Relaxed surfaces of ScTiGa4 (I-4m2)

Miller indices refer to the conventional cell with roughly a = 4.0 Å, c = 24.9 Å. A slab's termination, or an adsorbate's site, needn't be the most stable one. Unless it was free, the lattice is the bulk crystal's, which may come from another functional.

A (001) slab (16 Ga, 4 Sc and 4 Ti atoms), relaxed in r2SCAN with the first 8 atoms held:
24
Lattice="3.9877 0 0 0 7.9755 0 0 0 25.4155" pbc="T T F"
Ga 0 1.994 11.59
Ga 0 5.982 11.59
Ti 1.994 0 11.891
Ti 1.994 3.988 11.891
Ga 0 0 13.718
Ga 1.994 1.994 13.713
Ga 0 3.988 13.718
Ga 1.994 5.982 13.713
Ga 1.994 4.465 7.211
Ga 1.994 7.498 7.211
Ga 0.001 5.982 7.379
Ga 2.096 1.994 7.541
Sc 0 0.122 9.309
Sc 0 3.865 9.309
Ga 1.992 5.982 9.778
Ga 1.995 1.994 10.019
Ti 1.994 3.99 15.533
Ti 1.994 7.973 15.533
Ga 0 1.994 15.898
Ga 0 5.982 15.914
Ga 0.001 3.989 17.657
Ga 0.001 7.974 17.657
Sc 1.994 1.994 17.993
Sc 1.995 5.982 18

A (001) slab (8 Ga, 2 Sc and 2 Ti atoms), relaxed in r2SCAN with the first 4 atoms held:
12
Lattice="3.9877 0 0 0 3.9877 0 0 0 25.5464" pbc="T T F"
Ti 1.994 0 11.4
Ga 0 1.994 11.701
Ga 1.994 1.994 13.499
Sc 0 0 13.825
Ga 0 1.994 7.427
Ti 1.994 0 7.801
Ga 0 0 9.568
Ga 1.994 1.994 9.57
Ga 0 1.994 15.834
Ga 1.994 0 15.871
Sc 0 0 17.865
Ga 1.994 1.994 17.871

A (118) slab (40 Ga, 10 Sc and 10 Ti atoms), relaxed in r2SCAN:
60
Lattice="5.6395 0 0 2.8198 16.7952 0 0 0 25.2882" pbc="T T F"
Sc 2.891 3.306 7.74
Ga 5.693 3.846 7.87
Ga 2.844 0.415 7.991
Ga 4.14 5.985 8.074
Ga 2.748 8.398 8.323
Ga 5.524 8.35 8.384
Ti 1.385 6.085 8.507
Ga 6.906 10.707 8.801
Ti 4.131 10.585 8.984
Ga 2.911 13.136 8.991
Ga 4.034 15.556 8.957
Sc 5.657 13.248 9.158
Sc 5.552 1.425 9.419
Ga 7.197 15.633 9.374
Ga 2.738 1.889 10.078
Ga 1.329 4.011 10.178
Ti 4.182 4.239 10.406
Ga 2.833 6.568 10.623
Ga 5.574 6.56 10.633
Ti 6.997 8.781 10.947
Ga 4.161 8.969 11.081
Ga 5.613 11.249 11.21
Sc 2.739 11.5 11.447
Ga 6.95 13.888 11.492
Ga 4.102 14.004 11.471
Sc 5.574 16.358 11.656
Ga 8.411 16.622 11.861
Ga 4.201 2.078 12.162
Ti 1.34 2.308 12.376
Ga 2.762 4.614 12.641
Ga 5.582 4.607 12.648
Ti 4.16 6.913 12.912
Ga 1.381 7.143 13.126
Ga 2.771 9.394 13.427
Sc 5.574 9.658 13.632
Ga 4.102 12.011 13.817
Ga 6.95 12.128 13.797
Sc 2.739 14.515 13.841
Ga 5.613 14.766 14.079
Ga 1.341 0.252 14.207
Ti 4.177 0.44 14.341
Ga 2.755 2.66 14.655
Ga 5.652 2.652 14.666
Ti 1.362 4.981 14.883
Ga 4.149 5.209 15.11
Ga 5.558 7.331 15.21
Sc 2.732 7.795 15.869
Ga 7.197 10.382 15.914
Sc 5.657 12.768 16.13
Ga 4.034 10.46 16.332
Ga 2.911 12.879 16.298
Ti 4.131 15.431 16.305
Ga 6.906 15.309 16.487
Ti 4.205 3.135 16.781
Ga 2.704 0.871 16.904
Ga 5.568 0.823 16.966
Ga 1.32 3.236 17.214
Ga 5.664 8.806 17.297
Ga 2.873 5.375 17.418
Sc 5.711 5.915 17.548

A (116) slab (40 Ga, 10 Sc and 10 Ti atoms), relaxed in r2SCAN:
60
Lattice="5.6395 0 0 0 15.0473 0 0 0 24.5085" pbc="T T F"
Ga 1.392 7.714 7.168
Ga 5.605 0.359 7.441
Ga 0.132 5.231 7.396
Ga 4.394 7.746 7.426
Ga 2.746 0.317 7.488
Ga 4.122 2.741 7.537
Sc 0.12 10.322 7.523
Ga 1.367 12.996 7.521
Sc 2.875 5.334 7.631
Ga 2.932 10.833 7.62
Ti 1.339 2.626 7.704
Ti 4.257 13.13 7.941
Sc 2.792 8.779 9.608
Ga 1.239 6.429 9.72
Ga 2.809 3.571 9.835
Ga 4.115 6.253 9.903
Ga 4.245 11.305 9.902
Ti 4.212 1.094 9.951
Ga 1.378 1.306 10.034
Sc 5.588 3.874 10.019
Ga 5.634 9.01 9.974
Ga 0.056 13.902 9.984
Ga 2.808 13.887 9.979
Ti 1.421 11.553 10.077
Ga 1.48 4.745 12.141
Sc 5.639 7.145 12.127
Ga 1.415 9.707 12.131
Ga 2.833 7.425 12.248
Ga 0.001 12.265 12.246
Ti 1.414 14.58 12.205
Ga 0.014 2.062 12.26
Ti 4.233 9.954 12.303
Ga 2.821 12.27 12.262
Sc 2.819 2.342 12.382
Ga 4.3 4.742 12.368
Ga 4.235 14.827 12.378
Ti 4.241 12.981 14.431
Ga 2.814 0.477 14.535
Sc 2.768 5.613 14.49
Ga 4.198 8.181 14.474
Ga 2.876 10.632 14.525
Ga 5.628 10.648 14.529
Ga 1.296 3.234 14.605
Ti 1.393 8.393 14.557
Ga 1.425 13.229 14.607
Ga 5.628 5.916 14.674
Ga 4.059 3.058 14.789
Sc 5.612 0.708 14.9
Ti 1.438 11.404 16.567
Ti 4.159 6.861 16.804
Sc 0.055 4.153 16.877
Ga 0.113 13.701 16.889
Ga 1.302 6.746 16.972
Ga 5.566 9.17 17.021
Ga 4.186 11.538 16.987
Sc 2.94 14.212 16.986
Ga 1.575 1.741 17.083
Ga 2.952 4.256 17.113
Ga 2.786 9.128 17.068
Ga 4.212 1.773 17.341

A (114) slab (64 Ga, 16 Sc and 16 Ti atoms), relaxed in r2SCAN:
96
Lattice="5.6395 0 0 0 27.3252 0 0 0 25.2091" pbc="T T F"
Ga 2.672 20.016 7.502
Ga 1.91 22.458 7.541
Ga 4.147 23.541 7.474
Ga 0.106 6.565 7.712
Sc 5.384 20.71 7.923
Sc 2.874 7.033 7.989
Ga 4.187 4.521 8.342
Ga 1.172 18.092 8.303
Ti 1.396 4.386 8.511
Ti 4.055 17.985 8.484
Ga 0.002 2.13 8.57
Ga 2.676 15.72 8.584
Ga 5.49 15.693 8.639
Ga 2.827 2.105 8.671
Ga 4.869 8.663 9.113
Ga 4.097 13.381 9.061
Ga 1.439 27.125 9.056
Sc 0.267 24.429 9.386
Ti 4.328 27.295 9.448
Sc 2.917 10.761 9.467
Ga 0.064 11.228 9.453
Ti 1.344 13.56 9.461
Ga 3.064 24.9 9.546
Ga 4.03 22.211 9.856
Ga 1.713 8.366 10.103
Ga 1.123 21.867 10.098
Ga 5.558 19.31 10.404
Ga 2.812 5.704 10.478
Sc 2.716 19.674 10.5
Sc 5.597 6.073 10.568
Ti 4.243 3.275 10.977
Ga 1.417 3.51 11.029
Ti 1.308 16.922 10.959
Ga 4.124 17.138 11.01
Ga 2.87 1.043 11.338
Ga 0.124 1.072 11.344
Ga 2.79 14.709 11.335
Ga 5.538 14.688 11.326
Ga 1.335 12.126 11.689
Ga 4.339 25.815 11.664
Ti 4.17 12.406 11.81
Ti 1.52 26.088 11.773
Sc 5.544 9.591 11.943
Sc 2.777 23.301 12.006
Ga 5.633 23.552 12.129
Ga 2.73 9.924 12.177
Ga 1.454 7.253 12.538
Ga 4.25 20.925 12.462
Ga 4.25 7.26 12.747
Ga 1.454 20.932 12.672
Ga 2.73 18.26 13.032
Ga 5.633 4.633 13.081
Sc 2.777 4.884 13.203
Sc 5.544 18.593 13.267
Ti 1.52 2.097 13.436
Ti 4.17 15.779 13.399
Ga 4.339 2.37 13.545
Ga 1.335 16.058 13.52
Ga 2.79 13.476 13.874
Ga 5.538 13.497 13.884
Ga 0.124 27.113 13.865
Ga 2.87 27.142 13.871
Ga 4.124 11.047 14.199
Ga 1.417 24.675 14.18
Ti 4.243 24.91 14.232
Ti 1.308 11.263 14.25
Sc 5.597 22.112 14.642
Sc 2.716 8.511 14.709
Ga 2.812 22.481 14.731
Ga 5.558 8.875 14.805
Ga 1.123 6.318 15.111
Ga 1.713 19.819 15.106
Ga 4.03 5.973 15.353
Ga 3.064 3.285 15.663
Ti 1.344 14.624 15.748
Sc 2.917 17.424 15.742
Ti 4.328 0.889 15.761
Sc 0.267 3.756 15.823
Ga 0.064 16.957 15.756
Ga 4.097 14.803 16.149
Ga 4.869 19.522 16.096
Ga 1.439 1.06 16.153
Ga 2.827 26.08 16.538
Ga 2.676 12.465 16.625
Ga 5.49 12.492 16.57
Ga 0.002 26.055 16.639
Ti 4.055 10.2 16.725
Ti 1.396 23.799 16.698
Ga 1.172 10.093 16.906
Ga 4.187 23.664 16.868
Sc 2.874 21.152 17.221
Sc 5.384 7.475 17.286
Ga 0.106 21.619 17.497
Ga 4.147 4.644 17.735
Ga 1.91 5.726 17.668
Ga 2.672 8.169 17.707
